Relaxed structures: Zn(0001) on Ga-ended Ti2GaC(0001) (211 MAX structure)

The metal film is strained to fit the substrate, and the learned potential PET-MAD placed it. DFT then relaxed the substrate's upper half and the film's two nearest planes, with the rest of the film rigid.

The strained film alone (36 Zn atoms), relaxed in r2SCAN+rVV10:
36
Lattice="-7.6529 2.6511 0 1.5306 -7.9532 0 0 0 31.1994" pbc="T T F"
Zn 0.455 -6.611 18.713
Zn -2.098 -5.728 18.731
Zn -4.647 -4.838 18.694
Zn -0.054 -3.957 18.737
Zn -2.608 -3.071 18.733
Zn -5.158 -2.191 18.715
Zn -0.566 -1.305 18.715
Zn -3.118 -0.422 18.717
Zn -5.669 0.461 18.716
Zn -0.563 -5.438 21.012
Zn -3.113 -4.551 21.013
Zn -5.663 -3.671 21.017
Zn -1.072 -2.787 21.012
Zn -3.622 -1.903 21.01
Zn -6.175 -1.021 21.012
Zn -1.582 -0.134 21.017
Zn -4.135 0.751 21.012
Zn -6.685 1.633 21.017
Zn 0.455 -6.612 23.258
Zn -2.096 -5.728 23.258
Zn -4.647 -4.845 23.258
Zn -0.055 -3.961 23.258
Zn -2.606 -3.077 23.258
Zn -5.157 -2.194 23.258
Zn -0.566 -1.31 23.258
Zn -3.117 -0.426 23.258
Zn -5.667 0.457 23.258
Zn -0.566 -5.434 25.628
Zn -3.117 -4.55 25.628
Zn -5.667 -3.666 25.628
Zn -1.076 -2.783 25.628
Zn -3.627 -1.899 25.628
Zn -6.178 -1.015 25.628
Zn -1.586 -0.132 25.628
Zn -4.137 0.752 25.628
Zn -6.688 1.636 25.628

The substrate's slab alone (14 C, 14 Ga and 28 Ti atoms), relaxed in r2SCAN+rVV10:
56
Lattice="-7.6529 2.6511 0 1.5306 -7.9532 0 0 0 31.1994" pbc="T T F"
Ti -0.001 -7.07 5.5
Ti -4.592 -4.419 5.5
Ti -1.531 -4.419 5.5
Ti -6.123 -1.768 5.5
Ti -3.062 -1.768 5.5
Ti -0.001 -1.768 5.5
Ti -4.592 0.883 5.5
C -3.062 -5.303 6.615
C -0.001 -5.303 6.615
C -4.593 -2.652 6.615
C -1.532 -2.652 6.615
C -6.124 -0.001 6.615
C -3.062 0 6.615
C -0.001 -0.001 6.615
Ti -1.532 -6.186 7.781
Ti -6.123 -3.535 7.781
Ti -3.062 -3.535 7.781
Ti -0.001 -3.535 7.781
Ti -4.593 -0.884 7.781
Ti -1.532 -0.884 7.781
Ti -6.123 1.767 7.781
Ga 0 -7.069 9.956
Ga -4.592 -4.418 9.956
Ga -1.531 -4.418 9.956
Ga -6.122 -1.767 9.956
Ga -3.061 -1.767 9.956
Ga 0 -1.767 9.956
Ga -4.592 0.884 9.956
Ti -1.531 -6.186 12.141
Ti -6.122 -3.535 12.141
Ti -3.061 -3.535 12.141
Ti 0 -3.535 12.141
Ti -4.592 -0.884 12.141
Ti -1.531 -0.884 12.141
Ti -6.122 1.767 12.141
C -3.061 -5.302 13.272
C 0 -5.302 13.272
C -4.592 -2.651 13.272
C -1.53 -2.651 13.272
C -6.122 0 13.272
C -3.061 0 13.272
C 0 0 13.272
Ti 0 -7.07 14.435
Ti -4.591 -4.419 14.435
Ti -1.53 -4.419 14.435
Ti -6.122 -1.768 14.435
Ti -3.061 -1.768 14.435
Ti 0 -1.768 14.435
Ti -4.591 0.883 14.435
Ga -1.531 -6.186 16.572
Ga -6.123 -3.535 16.572
Ga -3.062 -3.535 16.572
Ga -0.001 -3.535 16.572
Ga -4.593 -0.884 16.572
Ga -1.531 -0.884 16.572
Ga -6.123 1.767 16.572

The strained film alone (36 Zn atoms), relaxed in r2SCAN+rVV10:
36
Lattice="-7.6529 2.6511 0 1.5306 -7.9532 0 0 0 31.1994" pbc="T T F"
Zn 0.449 -6.608 18.961
Zn -2.102 -5.724 18.961
Zn -4.653 -4.841 18.961
Zn -0.061 -3.957 18.961
Zn -2.612 -3.073 18.961
Zn -5.163 -2.19 18.961
Zn -0.571 -1.306 18.961
Zn -3.122 -0.422 18.961
Zn -5.673 0.461 18.961
Zn -0.573 -5.432 21.297
Zn -3.124 -4.548 21.297
Zn -5.675 -3.664 21.297
Zn -1.084 -2.781 21.297
Zn -3.635 -1.897 21.297
Zn -6.186 -1.013 21.297
Zn -1.594 -0.13 21.297
Zn -4.145 0.754 21.297
Zn -6.696 1.638 21.297
Zn 0.45 -6.61 23.573
Zn -2.101 -5.726 23.573
Zn -4.652 -4.842 23.573
Zn -0.06 -3.958 23.573
Zn -2.611 -3.075 23.573
Zn -5.162 -2.191 23.573
Zn -0.57 -1.307 23.573
Zn -3.121 -0.424 23.573
Zn -5.672 0.46 23.573
Zn -0.57 -5.431 25.943
Zn -3.121 -4.548 25.943
Zn -5.672 -3.664 25.943
Zn -1.081 -2.78 25.943
Zn -3.632 -1.896 25.943
Zn -6.182 -1.013 25.943
Zn -1.591 -0.129 25.943
Zn -4.142 0.755 25.943
Zn -6.693 1.638 25.943
